Relaxed structures: F-43m TaRuSb(110) on Fddd Sc2S3(001)

3 cells of TaRuSb(110) on 2 of Sc2S3(001), with [1-1-2] along [100]; the film is strained by −1.8% and −2.4% in the plane and +2.2% along its normal. The learned potential PET-MAD placed the film on the substrate, for up to three pairs of terminations. DFT then relaxed up to 6 Å on each side of the interface, with the rest of the substrate held and the rest of the film rigid, and the same atoms of each slab alone.

The interface (33 Ru, 48 S, 33 Sb, 32 Sc and 33 Ta atoms), relaxed in r2SCAN+rVV10:
179
Lattice="-4.2809 6.0181 0 -8.4602 -6.0181 0 0 0 60.48" pbc="T T F"
S -8.631 -1.587 7.868
S -2.26 -1.587 7.868
S -10.482 1.589 7.872
S -4.112 1.589 7.872
Sc -10.602 -3.004 8.133
Sc -4.231 -3.004 8.133
Sc -7.418 -3.007 9.608
Sc -9.556 0.003 9.645
Sc -3.186 0.003 9.645
Sc -5.329 3.011 9.608
S -11.659 -1.502 9.738
S -5.288 -1.502 9.738
S -7.459 1.504 9.737
S -1.088 1.504 9.737
S -6.328 -4.445 11.473
S -8.501 -1.571 11.473
S -4.239 1.573 11.473
S -6.412 4.447 11.473
Sc -4.231 -3.009 11.588
Sc -2.141 3.01 11.588
S -9.531 -4.447 13.409
Sc -7.415 -3.009 13.35
S -5.3 -1.571 13.409
S -7.441 1.571 13.409
Sc -5.326 3.009 13.35
S -3.211 4.447 13.409
Sc -6.371 0 15.142
Sc 0 0 15.142
S -6.379 -4.466 15.195
Sc -4.23 -3.009 15.248
S -8.452 -1.552 15.195
S -4.289 1.552 15.195
Sc -2.14 3.009 15.248
S -6.362 4.467 15.195
S -9.468 -4.535 16.982
Sc -7.415 -3.009 17.041
S -5.363 -1.483 16.982
S -7.378 1.483 16.982
Sc -5.326 3.009 17.041
S -3.273 4.535 16.982
S -6.408 -4.492 18.922
S -8.423 -1.526 18.922
Sc -6.371 0 18.863
Sc 0 0 18.863
S -4.318 1.526 18.922
S -6.333 4.492 18.922
S -5.334 -1.457 20.709
Sc -9.556 0 20.656
Sc -3.185 0 20.656
S -7.407 1.457 20.709
S -1.037 1.457 20.709
S -3.244 4.561 20.709
Sc -7.415 -3.009 20.761
Sc -5.326 3.009 20.761
S -8.486 -1.438 22.495
S -2.115 -1.438 22.495
S -10.626 1.438 22.495
S -4.255 1.438 22.495
Sc -6.371 0 22.554
Sc 0 0 22.554
Sc -3.204 -0.004 24.339
S -11.688 -1.421 24.425
S -5.294 -1.441 24.439
Sc -9.553 0.004 24.376
S -7.433 1.392 24.448
S -1.085 1.452 24.41
Sc -2.173 3.013 26.107
S -2.126 -1.452 26.194
Sc -0.05 0.027 26.236
S -10.636 1.494 26.175
S -4.265 1.473 26.167
Sc -8.468 3.005 26.156
S -8.591 -1.41 26.29
Sc -6.376 -0.06 26.324
Sc -3.177 0.064 27.896
S -9.589 -4.365 27.985
S -5.249 -1.711 27.976
Sc -9.761 0.087 28.021
S -7.359 1.668 28.005
S -3.276 4.343 28.008
Ta -8.468 3.025 29.974
Ru -6.206 1.611 30.199
Ta -4.084 3.036 30.176
Ta -8.258 -3.114 30.346
Ru -1.953 1.491 30.301
Sb -8.245 -0.23 30.393
Ru -10.409 1.453 30.43
Sb -12.541 -0.058 30.457
Sb -4.12 -0.032 30.472
Sb -6.274 2.902 32.436
Sb -10.453 -3.154 32.523
Ta -10.409 -0.109 32.543
Ta -1.958 -0.086 32.535
Ta -6.211 -0.043 32.49
Ru -4.107 4.389 32.543
Sb -6.133 -3.121 32.565
Ru -8.302 -1.673 32.562
Ru -4.083 -1.559 32.558
Ta -8.3 -3.131 34.745
Sb -8.315 -0.15 34.743
Sb -12.573 -0.147 34.74
Ru -10.446 1.386 34.741
Ru -6.218 1.418 34.699
Ru -1.967 1.393 34.735
Ta -8.329 2.918 34.721
Ta -4.104 2.91 34.721
Sb -4.097 -0.128 34.756
Sb -10.435 -3.156 36.945
Sb -6.188 -3.156 36.945
Ru -8.314 -1.61 36.945
Ru -4.067 -1.61 36.945
Ta -10.446 -0.108 36.945
Ta -6.199 -0.108 36.945
Ta -1.952 -0.108 36.945
Sb -6.222 2.862 36.945
Ru -4.101 4.408 36.945
Ta -8.305 -3.118 39.163
Sb -12.575 -0.147 39.163
Sb -8.328 -0.147 39.163
Sb -4.081 -0.147 39.163
Ru -10.455 1.399 39.163
Ru -6.208 1.399 39.163
Ru -1.961 1.399 39.163
Ta -8.339 2.901 39.163
Ta -4.092 2.901 39.163
Sb -10.435 -3.156 41.382
Sb -6.188 -3.156 41.382
Ru -8.314 -1.61 41.381
Ru -4.067 -1.61 41.381
Ta -10.446 -0.108 41.382
Ta -6.199 -0.108 41.382
Ta -1.952 -0.108 41.382
Sb -6.222 2.862 41.382
Ru -4.101 4.408 41.381
Ta -8.305 -3.118 43.6
Sb -12.575 -0.147 43.6
Sb -8.328 -0.147 43.6
Sb -4.081 -0.147 43.6
Ru -10.455 1.399 43.6
Ru -6.208 1.399 43.6
Ru -1.961 1.399 43.6
Ta -8.339 2.901 43.6
Ta -4.092 2.901 43.6
Sb -10.435 -3.156 45.818
Sb -6.188 -3.156 45.818
Ru -8.314 -1.61 45.818
Ru -4.067 -1.61 45.818
Ta -10.446 -0.108 45.818
Ta -6.199 -0.108 45.818
Ta -1.952 -0.108 45.818
Sb -6.222 2.862 45.818
Ru -4.101 4.408 45.818
Ta -8.304 -3.125 48.001
Sb -12.575 -0.149 48.046
Sb -8.328 -0.149 48.046
Sb -4.081 -0.149 48.046
Ru -10.455 1.398 48.01
Ru -6.208 1.398 48.01
Ru -1.961 1.398 48.01
Ta -8.338 2.893 48.001
Ta -4.091 2.893 48.001
Sb -10.436 -3.145 50.18
Sb -6.189 -3.145 50.18
Ru -8.315 -1.646 50.228
Ru -4.068 -1.646 50.228
Sb -6.223 2.873 50.18
Ru -4.101 4.372 50.228
Ta -10.444 -0.107 50.298
Ta -6.197 -0.107 50.298
Ta -1.95 -0.107 50.298
Ta -8.306 -3.128 52.318
Ru -10.452 1.419 52.323
Ru -6.205 1.419 52.323
Ru -1.958 1.419 52.323
Ta -8.34 2.89 52.318
Ta -4.093 2.89 52.318
Sb -8.329 -0.251 52.644
Sb -4.082 -0.251 52.644
Sb -4.116 5.767 52.644

The strained slab of F-43m TaRuSb(110) alone (33 Ru, 33 Sb and 33 Ta atoms), relaxed in r2SCAN+rVV10:
99
Lattice="-4.2809 6.0181 0 -8.4602 -6.0181 0 0 0 35.84" pbc="T T F"
Sb -8.356 -0.332 6.592
Sb -4.109 -0.332 6.592
Sb -4.142 5.686 6.592
Ta -8.325 -3.166 7.016
Ru -10.48 1.383 6.982
Ru -6.233 1.383 6.982
Ru -1.986 1.383 6.982
Ta -8.359 2.852 7.016
Ta -4.112 2.852 7.016
Ru -8.341 -1.632 9.05
Ru -4.094 -1.632 9.05
Ta -10.47 -0.067 9.005
Ta -6.223 -0.067 9.005
Ta -1.976 -0.067 9.005
Ru -4.128 4.386 9.05
Sb -10.459 -3.129 9.109
Sb -6.212 -3.129 9.109
Sb -6.246 2.889 9.109
Ta -8.328 -3.11 11.285
Sb -12.601 -0.145 11.261
Sb -8.354 -0.145 11.261
Sb -4.107 -0.145 11.261
Ru -10.481 1.402 11.279
Ru -6.234 1.401 11.279
Ru -1.987 1.402 11.279
Ta -8.362 2.908 11.285
Ta -4.115 2.908 11.285
Sb -10.459 -3.156 13.485
Sb -6.212 -3.156 13.485
Ru -8.339 -1.61 13.485
Ru -4.092 -1.61 13.485
Ta -10.47 -0.108 13.485
Ta -6.223 -0.108 13.485
Ta -1.976 -0.108 13.485
Sb -6.246 2.863 13.485
Ru -4.125 4.408 13.485
Ta -8.33 -3.117 15.703
Sb -12.6 -0.146 15.703
Sb -8.353 -0.146 15.703
Sb -4.105 -0.146 15.703
Ru -10.479 1.399 15.703
Ru -6.232 1.399 15.703
Ru -1.985 1.399 15.703
Ta -8.364 2.901 15.703
Ta -4.117 2.901 15.703
Sb -10.459 -3.156 17.921
Sb -6.212 -3.156 17.921
Ru -8.339 -1.61 17.921
Ru -4.092 -1.61 17.921
Ta -10.47 -0.108 17.921
Ta -6.223 -0.108 17.921
Ta -1.976 -0.108 17.921
Sb -6.246 2.863 17.921
Ru -4.125 4.408 17.921
Ta -8.33 -3.117 20.14
Sb -12.6 -0.146 20.139
Sb -8.353 -0.146 20.139
Sb -4.105 -0.146 20.139
Ru -10.479 1.399 20.139
Ru -6.232 1.399 20.139
Ru -1.985 1.399 20.139
Ta -8.364 2.901 20.14
Ta -4.117 2.901 20.14
Sb -10.459 -3.156 22.358
Sb -6.212 -3.156 22.358
Ru -8.339 -1.61 22.358
Ru -4.092 -1.61 22.358
Ta -10.47 -0.108 22.358
Ta -6.223 -0.108 22.358
Ta -1.976 -0.108 22.358
Sb -6.246 2.863 22.358
Ru -4.125 4.408 22.358
Ta -8.328 -3.124 24.54
Ru -10.479 1.399 24.549
Ru -6.232 1.399 24.549
Ru -1.985 1.399 24.549
Ta -8.362 2.894 24.54
Ta -4.115 2.894 24.54
Sb -12.6 -0.148 24.586
Sb -8.353 -0.148 24.586
Sb -4.106 -0.148 24.586
Sb -10.46 -3.144 26.72
Sb -6.213 -3.144 26.72
Sb -6.247 2.874 26.72
Ru -8.339 -1.645 26.768
Ru -4.092 -1.645 26.768
Ta -10.468 -0.106 26.838
Ta -6.221 -0.106 26.838
Ta -1.974 -0.106 26.838
Ru -4.126 4.373 26.768
Ta -8.331 -3.128 28.857
Ru -10.476 1.42 28.863
Ru -6.229 1.42 28.863
Ru -1.982 1.42 28.863
Ta -8.364 2.89 28.857
Ta -4.117 2.89 28.857
Sb -8.353 -0.251 29.183
Sb -4.106 -0.251 29.183
Sb -4.14 5.767 29.183
